Relaxed structures from a DFT study of B on Si's site at the C core of the basal 30° Shockley partial in SiC (P63mc)

They can include metastable forms and reference structures, such as a clean host or a free molecule. Learned potentials proposed many of the starting structures, and made any amorphous part.

The defect in the dipole's cell (BC448Si447, charge +1), relaxed in r2SCAN:
896
Lattice="19.1785 -20.1684 -0.681 18.2296 20.1684 0.7312 0 0 12.3107" pbc="T T T"
C 20.722 -0.31 0.03
Si 11.855 0.254 0.036
Si 17.138 0.309 0.038
Si 20.816 -2.201 0.145
C 15.391 -0.33 0.089
C 17.27 -17.957 0.181
Si 20.84 -17.334 0.188
C 20.887 -15.443 0.243
C 20.897 -5.351 0.248
Si 19.1 -4.728 0.234
C 19.055 -2.832 0.166
C 24.45 -2.792 0.201
Si 15.469 -2.22 0.189
Si 26.233 -2.17 0.235
C 15.552 -15.434 0.278
Si 19.117 -14.808 0.253
C 19.14 -12.913 0.287
C 24.502 -12.929 0.312
Si 15.587 -12.282 0.321
Si 20.927 -12.291 0.289
C 15.591 -10.402 0.324
C 20.931 -10.398 0.302
Si 17.368 -9.768 0.301
Si 22.713 -9.766 0.323
C 17.359 -7.877 0.286
C 22.705 -7.862 0.319
Si 15.577 -7.255 0.299
Si 20.915 -7.245 0.287
C 15.557 -5.372 0.273
Si 13.769 -4.749 0.309
Si 24.474 -4.703 0.284
C 13.718 -2.861 0.264
Si 10.249 -2.323 0.299
C 13.806 -12.903 0.362
C 10.257 -10.39 0.429
C 26.288 -10.406 0.383
Si 12.036 -9.766 0.375
Si 28.071 -9.777 0.448
C 12.032 -7.889 0.357
Si 10.254 -7.269 0.414
Si 26.284 -7.225 0.391
C 10.252 -5.403 0.416
C 26.281 -5.306 0.36
C 28.067 -7.859 0.473
Si 8.482 -4.775 0.495
Si 29.892 -4.711 0.532
C 8.486 -2.905 0.54
C 31.669 -5.349 0.587
C 29.926 -2.797 0.584
Si 5.013 -2.222 0.642
Si 8.673 0.235 0.58
C 3.226 -2.843 0.66
Si 31.748 -2.2 0.672
C 5.074 -0.328 0.745
C 31.845 -0.298 0.812
Si 3.33 0.31 0.771
Si 35.424 0.321 0.825
Si 30.129 0.377 0.866
C 3.426 2.201 0.868
Si 7.055 2.78 0.934
Si 33.749 2.85 0.949
C 8.849 2.11 0.988
C 30.209 2.246 1.011
C 7.091 4.682 0.993
Si 5.306 5.333 0.961
Si 7.113 7.853 1.038
Si 28.5 2.947 1.146
Si 10.698 5.289 1.12
Si 32.024 5.383 1.063
C 10.691 7.209 1.122
C 28.478 4.795 1.166
Si 26.705 5.426 1.25
C 26.709 7.295 1.237
Si 12.473 7.847 1.204
Si 28.486 7.913 1.174
C 12.465 9.752 1.213
Si 24.928 10.409 1.229
C 24.932 12.286 1.223
Si 12.473 12.916 1.242
C 24.998 2.267 1.336
C 12.498 4.681 1.258
C 23.182 4.757 1.332
Si 16.074 5.348 1.33
C 16.053 7.245 1.284
C 21.385 7.267 1.314
Si 17.827 7.877 1.306
Si 23.152 7.904 1.289
C 17.819 9.766 1.292
C 23.151 9.779 1.268
Si 14.249 10.386 1.259
Si 19.597 10.402 1.293
C 14.252 12.291 1.277
C 19.604 12.294 1.299
Si 17.83 12.915 1.306
Si 23.163 12.916 1.27
C 17.853 14.805 1.334
C 23.178 14.795 1.299
Si 16.084 15.436 1.331
Si 21.417 15.434 1.333
C 14.341 2.189 1.426
C 19.708 2.216 1.439
Si 12.521 2.778 1.353
Si 17.912 2.837 1.434
Si 23.208 2.878 1.388
C 17.866 4.726 1.363
Si 21.398 5.38 1.35
C 16.13 17.333 1.389
Si 17.927 17.963 1.408
Si 19.803 0.321 1.548
Si 25.09 0.394 1.489
C 17.999 19.859 1.486
C 18.061 -0.322 1.582
C 23.38 -0.294 1.557
Si 14.443 0.295 1.602
C 19.931 -17.959 1.712
Si 18.172 -17.327 1.729
C 16.386 -2.844 1.731
C 21.737 -2.819 1.705
Si 18.14 -2.211 1.69
Si 23.505 -2.189 1.706
C 12.659 -0.351 1.692
C 18.215 -15.439 1.786
Si 16.451 -14.8 1.817
Si 21.795 -14.817 1.792
C 21.818 -12.917 1.825
Si 18.254 -12.287 1.831
Si 23.607 -12.298 1.848
C 18.259 -10.4 1.839
Si 20.038 -9.768 1.838
C 14.693 -7.879 1.848
C 20.029 -7.871 1.826
Si 18.243 -7.251 1.818
C 18.223 -5.363 1.784
C 23.582 -5.335 1.823
Si 16.432 -4.736 1.794
Si 21.779 -4.72 1.781
C 27.191 -2.742 1.838
Si 12.817 -2.234 1.803
C 16.47 -12.911 1.851
Si 12.924 -12.269 1.911
C 12.925 -10.397 1.906
C 23.609 -10.398 1.868
Si 14.701 -9.766 1.866
Si 25.393 -9.768 1.913
C 25.387 -7.851 1.92
Si 12.91 -7.258 1.884
Si 23.595 -7.237 1.862
C 12.892 -5.378 1.869
Si 11.11 -4.749 1.941
Si 27.184 -4.683 1.91
C 11.061 -2.831 1.942
Si 9.365 -9.764 1.976
C 9.364 -7.893 1.962
Si 7.592 -7.267 2.023
Si 28.966 -7.236 2.029
C 7.6 -5.398 2.047
C 28.972 -5.32 2.043
Si 5.843 -4.745 2.105
Si 32.582 -4.727 2.149
Si 7.673 -2.258 2.114
Si 29.017 -2.188 2.115
C 5.878 -2.854 2.163
C 32.625 -2.823 2.209
Si 2.356 -2.209 2.209
C 7.827 -0.366 2.193
Si 34.433 -2.204 2.252
C 2.418 -0.314 2.287
C 29.149 -0.273 2.348
C 34.507 -0.306 2.347
Si 0.67 0.318 2.307
Si 6.031 0.283 2.273
Si 32.758 0.335 2.375
C 6.126 2.174 2.441
Si 4.348 2.817 2.425
C 32.843 2.22 2.481
C 4.395 4.712 2.483
Si 9.78 2.72 2.616
Si 31.107 2.876 2.555
C 9.792 4.644 2.624
C 31.124 4.753 2.607
Si 8.002 5.303 2.557
C 8.008 7.219 2.583
C 27.592 2.336 2.71
Si 29.371 5.421 2.691
C 29.373 7.29 2.701
Si 9.793 7.842 2.651
C 9.787 9.753 2.677
Si 11.57 10.386 2.743
Si 27.603 0.542 2.756
C 25.824 4.794 2.811
Si 13.394 5.324 2.799
C 13.376 7.229 2.759
C 24.043 7.285 2.827
Si 15.154 7.863 2.811
Si 25.816 7.914 2.782
C 15.144 9.759 2.805
C 20.487 9.773 2.831
C 25.816 9.781 2.761
Si 16.926 10.394 2.828
Si 22.263 10.409 2.812
C 11.569 12.299 2.767
C 16.932 12.292 2.84
C 22.27 12.294 2.812
Si 15.154 12.913 2.826
Si 20.498 12.918 2.838
C 11.607 2.134 2.897
C 22.357 2.231 2.946
Si 25.819 2.938 2.854
C 15.192 4.712 2.87
C 20.528 4.737 2.901
Si 18.741 5.363 2.895
Si 24.045 5.408 2.856
C 18.722 7.256 2.853
Si 20.492 7.889 2.85
C 15.176 14.809 2.854
C 20.518 14.803 2.867
Si 18.753 15.436 2.882
C 18.796 17.33 2.937
C 17.04 2.206 2.983
Si 15.236 2.821 2.954
Si 20.568 2.851 2.964
C 15.403 -0.334 3.135
C 20.705 -0.312 3.104
C 26.038 -0.268 3.084
Si 17.145 0.31 3.096
Si 22.443 0.339 3.07
C 19.048 -2.833 3.244
Si 20.809 -2.202 3.222
C 17.268 -17.956 3.257
Si 20.84 -17.334 3.264
C 20.888 -15.442 3.321
Si 19.117 -14.808 3.331
C 15.561 -5.374 3.349
C 20.895 -5.353 3.326
Si 19.098 -4.729 3.312
C 13.738 -2.865 3.333
C 24.443 -2.795 3.28
Si 15.483 -2.222 3.261
Si 26.224 -2.167 3.32
Si 11.789 0.25 3.296
C 15.552 -15.433 3.354
C 13.805 -12.901 3.438
C 19.14 -12.913 3.365
C 24.499 -12.925 3.389
Si 15.587 -12.282 3.397
Si 20.927 -12.291 3.366
C 15.591 -10.402 3.399
C 20.931 -10.398 3.379
Si 17.368 -9.769 3.378
Si 22.713 -9.767 3.401
C 12.033 -7.89 3.435
C 17.361 -7.878 3.362
C 22.704 -7.863 3.397
Si 15.579 -7.257 3.377
Si 20.915 -7.246 3.364
C 26.279 -5.308 3.441
Si 13.776 -4.754 3.386
Si 24.471 -4.705 3.364
C 10.256 -10.387 3.506
C 26.288 -10.406 3.461
Si 12.037 -9.766 3.452
Si 28.071 -9.777 3.526
Si 10.253 -7.276 3.488
Si 26.283 -7.226 3.47
C 10.25 -5.41 3.495
C 28.066 -7.858 3.55
Si 8.478 -4.784 3.587
Si 29.89 -4.705 3.613
C 8.474 -2.915 3.649
Si 10.23 -2.317 3.604
C 31.667 -5.346 3.665
C 3.222 -2.843 3.734
C 29.92 -2.788 3.666
Si 5.007 -2.221 3.719
Si 31.742 -2.195 3.751
C 5.082 -0.326 3.789
Si 3.333 0.311 3.829
Si 8.595 0.258 3.84
C 31.828 -0.292 3.892
Si 35.422 0.323 3.899
C 3.427 2.202 3.943
Si 30.101 0.38 3.987
Si 7.038 2.798 4.02
Si 33.746 2.851 4.026
Si 5.302 5.339 4.039
C 8.813 2.138 4.084
C 30.196 2.253 4.092
C 7.082 4.694 4.073
Si 32.023 5.384 4.141
Si 7.112 7.854 4.116
C 10.219 -0.507 4.165
Si 28.479 2.952 4.247
C 28.479 4.805 4.242
Si 10.7 5.291 4.195
C 10.691 7.21 4.198
C 12.504 4.686 4.33
Si 26.705 5.43 4.33
C 26.708 7.299 4.315
Si 12.473 7.847 4.282
Si 28.485 7.916 4.251
C 12.465 9.752 4.291
C 23.151 9.78 4.346
Si 14.249 10.387 4.337
Si 24.927 10.409 4.308
C 24.931 12.285 4.302
Si 12.472 12.918 4.32
Si 23.162 12.915 4.347
C 24.987 2.26 4.414
Si 12.535 2.791 4.427
C 17.865 4.725 4.442
C 23.18 4.757 4.41
Si 16.073 5.346 4.409
Si 21.397 5.38 4.428
C 16.053 7.245 4.362
C 21.384 7.268 4.391
Si 17.826 7.877 4.384
Si 23.151 7.906 4.367
C 17.819 9.766 4.37
Si 19.597 10.402 4.372
C 14.252 12.292 4.355
C 19.604 12.294 4.377
Si 17.83 12.915 4.384
C 17.853 14.806 4.412
C 23.176 14.795 4.374
Si 16.084 15.436 4.408
Si 21.415 15.434 4.41
C 14.359 2.191 4.498
C 19.706 2.215 4.519
Si 17.91 2.835 4.514
Si 23.208 2.875 4.466
C 16.13 17.334 4.464
Si 17.928 17.963 4.486
C 23.347 -0.294 4.618
Si 19.793 0.32 4.628
Si 25.066 0.374 4.569
C 17.997 19.859 4.563
C 18.044 -0.32 4.664
Si 14.534 0.295 4.667
C 19.933 -17.96 4.789
Si 18.173 -17.328 4.806
C 16.379 -2.841 4.816
C 21.729 -2.823 4.781
Si 18.135 -2.21 4.771
Si 23.492 -2.185 4.781
C 12.848 -0.367 4.752
C 18.215 -15.439 4.863
Si 16.451 -14.801 4.894
Si 21.792 -14.813 4.871
C 16.469 -12.91 4.928
C 21.816 -12.914 4.903
Si 18.253 -12.287 4.909
Si 23.607 -12.298 4.927
C 18.258 -10.4 4.917
C 23.609 -10.398 4.947
Si 14.707 -9.771 4.944
Si 20.037 -9.768 4.916
C 14.704 -7.891 4.926
C 20.028 -7.871 4.905
Si 18.242 -7.251 4.897
Si 23.594 -7.238 4.94
C 12.926 -5.416 4.947
C 18.22 -5.363 4.862
C 23.579 -5.338 4.901
Si 16.429 -4.735 4.875
Si 21.777 -4.722 4.859
C 27.191 -2.74 4.914
Si 12.868 -2.262 4.889
Si 12.925 -12.265 4.989
C 12.927 -10.394 4.984
Si 25.393 -9.768 4.991
C 9.367 -7.886 5.044
C 25.386 -7.852 4.999
Si 12.928 -7.278 4.963
Si 11.151 -4.828 5.028
Si 27.185 -4.676 4.989
C 11.165 -3.001 5.037
Si 9.367 -9.76 5.056
Si 7.591 -7.268 5.105
Si 28.966 -7.234 5.106
C 7.593 -5.401 5.128
C 28.972 -5.32 5.121
Si 5.835 -4.751 5.185
Si 32.584 -4.726 5.225
C 5.847 -2.867 5.243
Si 7.611 -2.25 5.206
Si 29.015 -2.16 5.207
C 32.629 -2.824 5.282
Si 2.364 -2.209 5.291
Si 34.434 -2.203 5.327
C 7.616 -0.356 5.294
C 2.437 -0.313 5.364
C 34.514 -0.306 5.418
Si 0.678 0.317 5.383
Si 5.932 0.301 5.367
Si 32.768 0.336 5.448
C 29.141 -0.257 5.473
C 6.101 2.188 5.522
Si 4.337 2.829 5.505
C 32.844 2.222 5.556
Si 31.104 2.877 5.632
C 4.388 4.72 5.562
Si 8.004 5.304 5.634
Si 9.8 2.734 5.686
C 9.798 4.651 5.701
C 31.125 4.756 5.683
C 8.009 7.22 5.661
Si 9.794 7.842 5.729
C 27.585 2.376 5.782
Si 29.374 5.431 5.764
C 13.375 7.226 5.838
C 29.376 7.299 5.777
C 9.788 9.753 5.755
C 25.817 9.784 5.839
Si 11.57 10.386 5.82
C 11.569 12.299 5.844
C 10.244 -0.515 5.904
Si 25.828 2.942 5.918
C 25.819 4.802 5.887
Si 13.391 5.32 5.882
Si 24.045 5.411 5.933
C 18.722 7.256 5.93
C 24.042 7.288 5.904
Si 15.153 7.862 5.889
Si 20.492 7.889 5.928
Si 25.815 7.916 5.86
C 15.144 9.758 5.883
C 20.487 9.773 5.909
Si 16.926 10.394 5.906
Si 22.263 10.41 5.89
C 16.931 12.292 5.917
C 22.271 12.295 5.891
Si 15.154 12.913 5.903
Si 20.499 12.919 5.917
C 15.177 14.808 5.931
C 20.52 14.805 5.946
C 11.639 2.153 5.956
C 22.359 2.23 6.026
Si 15.231 2.819 6.037
Si 20.571 2.85 6.043
C 15.19 4.711 5.951
C 20.529 4.737 5.979
Si 18.742 5.362 5.973
Si 18.755 15.437 5.961
C 18.8 17.332 6.016
C 25.945 -0.286 6.09
Si 22.444 0.337 6.143
Si 27.58 0.559 6.138
C 17.037 2.206 6.066
C 15.397 -0.33 6.248
C 20.706 -0.313 6.185
Si 11.867 0.259 6.207
Si 17.142 0.31 6.196
C 17.269 -17.957 6.333
Si 20.839 -17.334 6.343
C 19.05 -2.834 6.321
Si 20.809 -2.203 6.3
C 15.551 -15.433 6.431
C 20.887 -15.443 6.399
Si 19.116 -14.808 6.409
C 19.14 -12.913 6.442
Si 20.926 -12.291 6.444
C 17.36 -7.877 6.442
Si 20.915 -7.247 6.443
C 15.559 -5.373 6.431
C 20.895 -5.354 6.404
Si 19.099 -4.73 6.39
Si 24.468 -4.705 6.441
C 13.733 -2.861 6.441
C 24.429 -2.803 6.355
Si 15.478 -2.22 6.357
Si 26.201 -2.151 6.374
C 13.804 -12.901 6.516
C 24.501 -12.928 6.467
Si 15.586 -12.282 6.477
C 15.591 -10.401 6.48
C 20.931 -10.398 6.458
C 26.288 -10.406 6.539
Si 12.037 -9.764 6.532
Si 17.368 -9.768 6.457
Si 22.713 -9.767 6.48
C 12.033 -7.889 6.514
C 22.704 -7.863 6.476
Si 15.578 -7.255 6.457
Si 26.283 -7.223 6.548
C 26.278 -5.304 6.518
Si 13.772 -4.749 6.475
Si 10.258 -2.315 6.546
C 10.258 -10.389 6.584
Si 28.071 -9.776 6.604
C 28.066 -7.858 6.628
Si 10.254 -7.269 6.579
C 10.253 -5.404 6.587
C 31.672 -5.349 6.742
Si 8.485 -4.773 6.657
Si 29.896 -4.706 6.688
C 8.49 -2.902 6.694
C 29.935 -2.798 6.738
Si 8.669 0.242 6.749
C 3.229 -2.843 6.82
Si 5.019 -2.222 6.814
Si 31.755 -2.195 6.826
C 5.074 -0.327 6.902
Si 3.329 0.31 6.928
C 31.874 -0.296 6.966
Si 35.423 0.322 6.975
Si 30.15 0.355 7.036
C 3.425 2.202 7.024
C 8.847 2.114 7.143
Si 7.054 2.782 7.092
Si 33.747 2.85 7.102
C 7.09 4.683 7.149
Si 5.306 5.334 7.116
C 30.202 2.247 7.166
Si 32.023 5.384 7.217
Si 7.113 7.853 7.195
Si 28.486 2.985 7.296
C 28.49 4.831 7.318
Si 10.698 5.288 7.277
C 10.691 7.208 7.278
Si 28.487 7.915 7.329
C 12.497 4.678 7.415
Si 26.709 5.433 7.402
C 16.054 7.245 7.44
C 26.708 7.302 7.392
Si 12.472 7.847 7.36
Si 23.152 7.905 7.445
C 12.465 9.752 7.369
C 17.819 9.766 7.448
C 23.151 9.78 7.425
Si 14.249 10.386 7.415
Si 19.597 10.402 7.449
Si 24.928 10.41 7.388
C 14.253 12.291 7.433
C 24.932 12.287 7.383
Si 12.474 12.917 7.397
Si 23.163 12.917 7.428
C 25 2.255 7.489
Si 12.518 2.773 7.515
Si 23.217 2.872 7.543
C 17.867 4.726 7.519
C 23.183 4.755 7.488
Si 16.074 5.348 7.486
Si 21.4 5.378 7.506
C 21.385 7.267 7.469
Si 17.827 7.877 7.462
C 19.604 12.294 7.454
Si 17.83 12.915 7.461
C 17.853 14.806 7.489
C 23.179 14.796 7.459
Si 16.084 15.436 7.485
Si 21.418 15.434 7.492
C 16.13 17.335 7.541
Si 25.068 0.361 7.628
C 14.341 2.187 7.582
C 19.709 2.216 7.597
Si 17.913 2.837 7.591
Si 17.927 17.963 7.562
C 17.998 19.859 7.638
C 18.064 -0.322 7.743
C 23.349 -0.298 7.711
Si 19.805 0.321 7.708
Si 18.144 -2.211 7.849
C 12.666 -0.354 7.847
Si 14.443 0.291 7.761
C 19.93 -17.96 7.867
Si 18.171 -17.328 7.884
C 18.214 -15.44 7.941
Si 21.796 -14.817 7.948
C 18.224 -5.364 7.941
Si 21.777 -4.722 7.937
C 16.393 -2.845 7.893
C 21.73 -2.823 7.861
Si 23.495 -2.188 7.859
Si 16.45 -14.801 7.972
C 16.47 -12.912 8.006
C 21.818 -12.917 7.981
Si 18.253 -12.287 7.987
Si 23.608 -12.299 8.004
C 18.259 -10.401 7.995
C 23.609 -10.398 8.024
Si 14.701 -9.763 8.022
Si 20.037 -9.768 7.994
C 14.691 -7.877 8.004
C 20.029 -7.871 7.983
Si 12.907 -7.251 8.041
Si 18.244 -7.251 7.975
Si 23.595 -7.237 8.019
C 12.886 -5.371 8.027
C 23.58 -5.337 7.981
Si 16.435 -4.737 7.952
C 27.205 -2.721 7.981
Si 12.784 -2.241 7.984
Si 12.925 -12.266 8.068
C 12.927 -10.396 8.062
Si 9.365 -9.766 8.132
Si 25.393 -9.768 8.069
C 9.364 -7.898 8.119
C 25.387 -7.851 8.076
Si 11.1 -4.707 8.124
Si 27.19 -4.667 8.061
Si 7.596 -7.259 8.183
Si 28.966 -7.234 8.183
C 7.608 -5.389 8.209
C 28.975 -5.32 8.197
C 11.023 -2.799 8.196
Si 5.853 -4.741 8.265
Si 32.585 -4.728 8.303
C 5.904 -2.852 8.328
Si 7.725 -2.258 8.304
Si 29.051 -2.17 8.278
C 7.825 -0.364 8.346
C 32.631 -2.826 8.363
Si 2.355 -2.209 8.367
Si 34.437 -2.204 8.407
C 2.417 -0.314 8.443
Si 6.036 0.281 8.43
C 34.523 -0.307 8.502
Si 0.669 0.318 8.462
Si 32.778 0.332 8.53
Si 27.645 0.554 8.516
C 29.279 -0.293 8.573
C 6.127 2.172 8.597
C 32.849 2.22 8.635
Si 4.35 2.815 8.581
C 4.395 4.711 8.639
Si 31.109 2.874 8.702
Si 8.004 5.301 8.713
C 8.008 7.218 8.738
Si 9.783 2.713 8.776
C 9.792 4.64 8.78
C 31.126 4.754 8.762
Si 29.376 5.43 8.845
Si 9.793 7.842 8.806
C 9.787 9.753 8.832
C 27.625 2.372 8.862
C 13.376 7.228 8.915
C 29.376 7.298 8.86
Si 25.816 7.913 8.937
C 25.816 9.78 8.918
Si 11.57 10.386 8.898
C 11.569 12.299 8.922
Si 25.853 2.933 8.988
C 15.192 4.711 9.025
C 25.829 4.795 8.961
Si 13.393 5.322 8.955
Si 24.051 5.406 9.008
C 18.722 7.256 9.008
C 24.044 7.284 8.982
Si 15.153 7.863 8.966
Si 20.492 7.889 9.005
C 15.144 9.758 8.96
C 20.487 9.772 8.987
Si 16.926 10.393 8.984
Si 22.263 10.409 8.968
C 16.932 12.291 8.995
C 22.269 12.293 8.968
Si 15.155 12.912 8.981
Si 20.498 12.918 8.994
C 15.178 14.808 9.009
C 20.518 14.803 9.023
Si 18.753 15.436 9.038
C 11.6 2.116 9.052
C 17.04 2.205 9.139
C 22.362 2.23 9.104
Si 15.234 2.819 9.11
Si 20.572 2.85 9.121
C 20.53 4.737 9.057
Si 18.742 5.362 9.051
C 18.795 17.331 9.093
C 26.076 -0.245 9.199
Si 22.453 0.339 9.227
C 15.405 -0.334 9.292
C 20.714 -0.312 9.272
Si 17.145 0.309 9.254
C 17.27 -17.958 9.413
Si 20.841 -17.335 9.419
C 19.053 -2.833 9.403
C 24.452 -2.788 9.429
Si 15.48 -2.222 9.417
Si 20.813 -2.202 9.381
Si 11.758 0.2 9.444
C 15.552 -15.434 9.51
C 20.888 -15.443 9.476
Si 19.117 -14.808 9.486
C 19.14 -12.913 9.52
C 24.501 -12.928 9.545
Si 20.927 -12.291 9.521
C 20.931 -10.398 9.535
Si 17.368 -9.768 9.534
C 17.36 -7.878 9.518
Si 15.578 -7.255 9.533
Si 20.915 -7.246 9.521
C 15.561 -5.374 9.505
C 20.896 -5.353 9.483
Si 13.775 -4.748 9.541
Si 19.099 -4.729 9.469
Si 24.477 -4.698 9.516
C 13.742 -2.864 9.49
Si 26.235 -2.136 9.45
C 13.805 -12.902 9.595
Si 15.587 -12.282 9.553
C 15.591 -10.401 9.554
C 26.288 -10.407 9.616
Si 12.037 -9.766 9.608
Si 22.713 -9.767 9.557
C 12.033 -7.892 9.59
C 22.705 -7.863 9.554
Si 10.253 -7.276 9.642
Si 26.284 -7.222 9.623
C 10.249 -5.426 9.646
C 26.282 -5.302 9.592
C 10.257 -10.389 9.663
Si 28.071 -9.777 9.681
C 28.067 -7.858 9.705
Si 8.509 -4.743 9.744
C 31.673 -5.353 9.82
Si 29.897 -4.715 9.766
C 8.6 -2.874 9.814
C 29.939 -2.81 9.823
B 10.211 -2.304 9.827
C 3.226 -2.843 9.888
Si 5.016 -2.222 9.873
Si 31.758 -2.196 9.909
C 5.082 -0.327 9.943
Si 8.62 0.218 9.991
Si 3.334 0.31 9.984
C 31.878 -0.298 10.059
Si 35.426 0.321 10.058
Si 30.153 0.36 10.094
C 3.428 2.201 10.098
C 8.824 2.116 10.241
C 30.22 2.241 10.247
Si 7.048 2.785 10.176
Si 33.749 2.85 10.18
C 7.086 4.686 10.228
Si 5.305 5.335 10.195
C 10.208 -0.633 10.266
Si 10.7 5.288 10.35
Si 32.024 5.383 10.295
Si 7.113 7.853 10.272
Si 28.507 2.951 10.36
C 28.488 4.805 10.402
C 10.691 7.208 10.353
Si 12.473 7.846 10.437
Si 28.487 7.914 10.409
C 12.465 9.751 10.446
C 12.503 4.68 10.483
Si 26.711 5.425 10.478
C 16.053 7.244 10.517
C 21.386 7.267 10.547
C 26.71 7.295 10.47
Si 17.826 7.876 10.539
Si 23.153 7.904 10.522
C 17.818 9.765 10.526
C 23.151 9.779 10.502
Si 14.249 10.385 10.492
Si 19.597 10.402 10.527
Si 24.928 10.409 10.463
C 14.253 12.29 10.51
C 19.604 12.294 10.532
C 24.932 12.286 10.457
Si 12.474 12.915 10.475
Si 17.83 12.915 10.539
Si 23.163 12.916 10.502
C 23.178 14.795 10.529
C 25.005 2.27 10.562
Si 12.529 2.778 10.576
Si 23.216 2.877 10.618
C 17.866 4.724 10.597
C 23.184 4.756 10.564
Si 16.073 5.346 10.563
Si 21.4 5.379 10.583
C 17.853 14.805 10.568
Si 16.084 15.436 10.564
Si 21.417 15.434 10.565
C 16.13 17.334 10.621
Si 17.927 17.962 10.642
Si 25.114 0.396 10.68
C 14.356 2.188 10.653
C 19.707 2.215 10.674
Si 17.911 2.835 10.669
C 18 19.858 10.721
C 18.047 -0.32 10.822
C 23.396 -0.292 10.789
Si 14.524 0.292 10.818
Si 19.798 0.321 10.787
C 19.933 -17.961 10.945
C 21.742 -2.818 10.938
Si 18.137 -2.209 10.927
Si 23.512 -2.186 10.934
C 12.839 -0.369 10.9
Si 18.173 -17.329 10.962
C 18.216 -15.44 11.019
Si 16.451 -14.801 11.05
Si 21.793 -14.814 11.026
C 18.221 -5.362 11.018
Si 16.429 -4.735 11.029
Si 21.781 -4.719 11.014
C 16.381 -2.841 10.97
Si 12.819 -2.265 11.014
C 16.47 -12.911 11.084
C 21.817 -12.915 11.059
Si 12.925 -12.268 11.146
Si 18.253 -12.287 11.064
Si 23.608 -12.299 11.082
C 12.926 -10.397 11.139
C 18.258 -10.4 11.072
C 23.61 -10.398 11.102
Si 14.705 -9.77 11.099
Si 20.037 -9.768 11.071
Si 25.393 -9.768 11.146
C 14.701 -7.889 11.081
C 20.028 -7.871 11.06
Si 12.922 -7.271 11.116
Si 18.242 -7.25 11.052
Si 23.596 -7.236 11.095
C 12.917 -5.407 11.099
C 23.585 -5.333 11.056
Si 27.187 -4.677 11.138
C 11.099 -2.968 11.079
C 27.199 -2.734 11.064
Si 9.366 -9.761 11.21
C 9.366 -7.889 11.197
C 25.388 -7.851 11.152
Si 11.137 -4.795 11.15
Si 7.594 -7.262 11.255
Si 28.966 -7.237 11.261
C 7.598 -5.395 11.276
C 28.973 -5.324 11.275
Si 5.84 -4.749 11.336
Si 7.642 -2.256 11.332
Si 29.028 -2.187 11.342
Si 32.585 -4.73 11.381
C 5.861 -2.867 11.391
C 32.631 -2.828 11.444
Si 2.362 -2.209 11.443
C 7.615 -0.361 11.447
Si 34.437 -2.205 11.487
C 2.437 -0.314 11.519
Si 0.679 0.317 11.54
Si 5.936 0.297 11.519
C 29.18 -0.278 11.582
C 34.521 -0.308 11.585
Si 32.778 0.332 11.606
C 6.103 2.185 11.677
C 32.851 2.219 11.716
Si 4.339 2.827 11.66
C 4.389 4.718 11.717
Si 9.802 2.727 11.839
Si 31.115 2.876 11.778
C 31.127 4.752 11.841
Si 8.006 5.302 11.789
C 8.009 7.218 11.816
Si 27.62 0.54 11.899
C 27.603 2.336 11.931
C 9.798 4.647 11.856
Si 29.375 5.422 11.921
C 29.375 7.291 11.938
Si 9.794 7.841 11.883
C 9.787 9.752 11.91
C 10.236 -0.525 12.04
C 25.828 4.793 12.041
Si 13.39 5.318 12.034
C 13.374 7.225 11.993
Si 15.152 7.862 12.044
Si 25.817 7.913 12.014
C 15.144 9.757 12.038
C 25.817 9.78 11.994
Si 11.57 10.385 11.975
Si 22.263 10.409 12.045
C 11.569 12.298 11.999
C 22.27 12.294 12.045
C 11.638 2.15 12.113
Si 25.828 2.938 12.074
C 15.19 4.711 12.105
C 20.53 4.737 12.134
Si 18.742 5.362 12.128
Si 24.048 5.407 12.086
C 18.723 7.256 12.086
C 24.045 7.284 12.06
Si 20.492 7.889 12.083
C 20.487 9.773 12.064
Si 16.926 10.393 12.061
C 16.932 12.291 12.073
Si 15.154 12.911 12.059
Si 20.499 12.919 12.071
C 15.178 14.807 12.087
C 20.52 14.804 12.1
Si 18.755 15.437 12.116
C 17.036 2.205 12.22
C 22.365 2.231 12.178
Si 15.23 2.818 12.188
Si 20.572 2.85 12.197
C 18.799 17.332 12.171
C 26.067 -0.263 12.323
Si 22.464 0.341 12.3
